Relaxed structures: Im-3m Fe(110) on P-3m1 MgO2H2(0001)

9 cells of Fe(110) on 6 of MgO2H2(0001), with [3-3-1] along [11-20]; the film is strained by +1.7% and −4.1% in the plane and +1.3% along its normal. The learned potential PET-MAD placed the film on the substrate, for up to three pairs of terminations. DFT then relaxed up to 6 Å on each side of the interface, with the rest of the substrate held and the rest of the film rigid, and the same atoms of each slab alone.

The interface (Fe54H48Mg24O48), relaxed in r2SCAN+rVV10:
174
Lattice="-6.2395 0 0 1.5599 -8.1053 0 0 0 44.8" pbc="T T F"
H -3.109 -7.214 7.239
H 0.011 -7.214 7.239
H -4.669 -4.512 7.239
H -1.549 -4.512 7.239
H -3.109 -1.811 7.239
H 0.011 -1.811 7.239
O -3.115 -7.209 8.194
O 0.005 -7.209 8.194
O -4.675 -4.507 8.194
O -1.555 -4.507 8.194
O -3.115 -1.805 8.194
O 0.005 -1.805 8.194
Mg -3.115 -5.408 9.218
Mg 0.005 -5.408 9.218
Mg -4.675 -2.706 9.218
Mg -1.555 -2.706 9.218
Mg -6.235 -0.004 9.218
Mg -3.115 -0.004 9.218
O -4.673 -6.309 10.264
O -1.553 -6.309 10.264
O -3.113 -3.607 10.264
O 0.007 -3.607 10.264
O -4.673 -0.906 10.264
O -1.553 -0.906 10.264
H -4.678 -6.307 11.223
H -1.558 -6.307 11.223
H -3.118 -3.606 11.223
H 0.002 -3.606 11.223
H -4.678 -0.904 11.223
H -1.558 -0.904 11.223
H -3.12 -7.205 11.844
H 0 -7.205 11.844
H -4.68 -4.503 11.844
H -1.56 -4.503 11.844
H -3.12 -1.801 11.844
H 0 -1.801 11.844
O -3.12 -7.205 12.809
O 0 -7.205 12.809
O -4.68 -4.503 12.809
O -1.56 -4.503 12.809
O -3.12 -1.801 12.809
O 0 -1.801 12.809
Mg -3.12 -5.404 13.846
Mg 0 -5.404 13.846
Mg -4.68 -2.702 13.846
Mg -1.56 -2.702 13.846
Mg -3.12 0 13.846
Mg 0 0 13.846
O -4.68 -6.304 14.884
O -1.56 -6.304 14.884
O -3.12 -3.602 14.884
O 0 -3.602 14.884
O -4.68 -0.901 14.884
O -1.56 -0.901 14.884
H -4.68 -6.304 15.849
H -1.56 -6.304 15.849
H -3.12 -3.602 15.849
H 0 -3.602 15.849
H -4.68 -0.901 15.849
H -1.56 -0.901 15.849
H -3.12 -7.205 16.418
H 0 -7.205 16.418
H -4.68 -4.503 16.418
H -1.56 -4.503 16.418
H -3.12 -1.801 16.418
H 0 -1.801 16.418
O -3.12 -7.205 17.382
O 0 -7.205 17.382
O -4.68 -4.503 17.382
O -1.56 -4.503 17.382
O -3.12 -1.801 17.382
O 0 -1.801 17.382
Mg -3.12 -5.404 18.42
Mg 0 -5.404 18.42
Mg -4.68 -2.702 18.42
Mg -1.56 -2.702 18.42
Mg -3.12 0 18.42
Mg 0 0 18.42
O -4.68 -6.304 19.458
O -1.56 -6.304 19.458
O -3.12 -3.602 19.458
O 0 -3.602 19.458
O -4.68 -0.901 19.458
O -1.56 -0.901 19.458
H -4.67 -6.328 20.419
H -1.586 -6.273 20.418
H -3.13 -3.61 20.419
H 0.02 -3.595 20.419
H -4.682 -0.94 20.419
H -1.561 -0.862 20.418
H -3.102 -7.255 21.04
H -0.037 -7.169 21.049
H -4.695 -4.524 21.031
H -1.531 -4.455 21.048
H -0.045 -1.813 21.049
H -3.076 -1.807 21.07
O -3.118 -7.216 22
O -0.01 -7.202 22.009
O -4.684 -4.505 21.992
O -1.551 -4.492 22.008
O -3.109 -1.803 22.03
O -0.008 -1.808 22.009
Mg -3.121 -5.407 23.014
Mg -4.678 -2.708 23.039
Mg 0 0 23.037
Mg -0.001 -5.402 23.055
Mg -1.557 -2.7 23.092
Mg -3.124 0 23.074
O -4.673 -6.303 24.071
O -1.567 -6.293 24.073
O -3.125 -3.621 24.078
O 0.01 -3.606 24.093
O -4.691 -0.91 24.075
O -1.552 -0.885 24.089
H -4.7 -6.279 25.034
H -1.669 -6.213 25.026
H -3.11 -3.772 25.029
H -4.745 -1.035 25.028
H -1.48 -0.719 25.035
H 0.08 -3.598 25.054
Fe 1.347 -7.576 27.323
Fe -0.901 -6.669 27.332
Fe -3.162 -5.766 27.327
Fe 0.82 -4.868 27.324
Fe -1.443 -3.975 27.313
Fe -3.705 -3.068 27.329
Fe 0.287 -2.163 27.32
Fe -1.962 -1.276 27.335
Fe -4.205 -0.354 27.331
Fe -0.655 -8.021 29.357
Fe -2.908 -7.12 29.357
Fe 1.079 -6.22 29.355
Fe -1.176 -5.319 29.357
Fe -3.429 -4.418 29.357
Fe 0.555 -3.518 29.353
Fe -1.697 -2.619 29.354
Fe -3.952 -1.718 29.356
Fe 0.037 -0.817 29.356
Fe 1.338 -7.57 31.411
Fe -0.916 -6.67 31.411
Fe -3.169 -5.769 31.41
Fe 0.817 -4.869 31.409
Fe -1.437 -3.968 31.41
Fe -3.69 -3.067 31.41
Fe 0.296 -2.168 31.41
Fe -1.956 -1.267 31.411
Fe -4.209 -0.367 31.411
Fe -0.656 -8.021 33.466
Fe -2.909 -7.12 33.466
Fe 1.077 -6.22 33.466
Fe -1.176 -5.319 33.466
Fe -3.429 -4.419 33.466
Fe 0.557 -3.518 33.466
Fe -1.696 -2.618 33.466
Fe -3.949 -1.717 33.466
Fe 0.037 -0.816 33.466
Fe 1.337 -7.571 35.511
Fe -0.916 -6.67 35.511
Fe -3.17 -5.77 35.511
Fe 0.817 -4.869 35.511
Fe -1.436 -3.968 35.511
Fe -3.689 -3.068 35.511
Fe 0.297 -2.167 35.511
Fe -1.956 -1.267 35.511
Fe -4.209 -0.366 35.511
Fe -0.656 -8.021 37.557
Fe -2.909 -7.12 37.557
Fe 1.077 -6.22 37.557
Fe -1.176 -5.319 37.557
Fe -3.429 -4.419 37.557
Fe 0.557 -3.518 37.557
Fe -1.696 -2.618 37.557
Fe -3.949 -1.717 37.557
Fe 0.037 -0.816 37.557

The strained slab of Im-3m Fe(110) alone (Fe54), relaxed in r2SCAN+rVV10:
54
Lattice="-6.2395 0 0 1.5599 -8.1053 0 0 0 24" pbc="T T F"
Fe 1.336 -7.57 6.895
Fe -0.917 -6.669 6.895
Fe -3.17 -5.769 6.895
Fe 0.816 -4.868 6.895
Fe -1.437 -3.968 6.895
Fe -3.69 -3.067 6.895
Fe 0.296 -2.167 6.895
Fe -1.957 -1.266 6.895
Fe -4.21 -0.365 6.895
Fe -0.657 -8.02 8.92
Fe -2.91 -7.12 8.92
Fe 1.076 -6.219 8.92
Fe -1.177 -5.319 8.92
Fe -3.43 -4.418 8.92
Fe 0.556 -3.518 8.92
Fe -1.697 -2.617 8.92
Fe -3.95 -1.716 8.92
Fe 0.036 -0.816 8.92
Fe 1.336 -7.57 10.972
Fe -0.917 -6.669 10.972
Fe -3.17 -5.769 10.972
Fe 0.816 -4.868 10.972
Fe -1.437 -3.968 10.972
Fe -3.69 -3.067 10.972
Fe 0.296 -2.167 10.972
Fe -1.957 -1.266 10.972
Fe -4.21 -0.365 10.972
Fe -0.657 -8.02 13.023
Fe -2.91 -7.12 13.023
Fe 1.076 -6.219 13.023
Fe -1.177 -5.319 13.023
Fe -3.43 -4.418 13.023
Fe 0.556 -3.517 13.023
Fe -1.697 -2.617 13.023
Fe -3.95 -1.716 13.023
Fe 0.036 -0.816 13.023
Fe 1.336 -7.57 15.069
Fe -0.917 -6.669 15.069
Fe -3.17 -5.769 15.069
Fe 0.816 -4.868 15.069
Fe -1.437 -3.968 15.069
Fe -3.69 -3.067 15.069
Fe 0.296 -2.167 15.069
Fe -1.957 -1.266 15.069
Fe -4.21 -0.365 15.069
Fe -0.657 -8.02 17.114
Fe -2.91 -7.12 17.114
Fe 1.076 -6.219 17.114
Fe -1.177 -5.319 17.114
Fe -3.43 -4.418 17.114
Fe 0.556 -3.517 17.114
Fe -1.697 -2.617 17.114
Fe -3.95 -1.716 17.114
Fe 0.036 -0.816 17.114
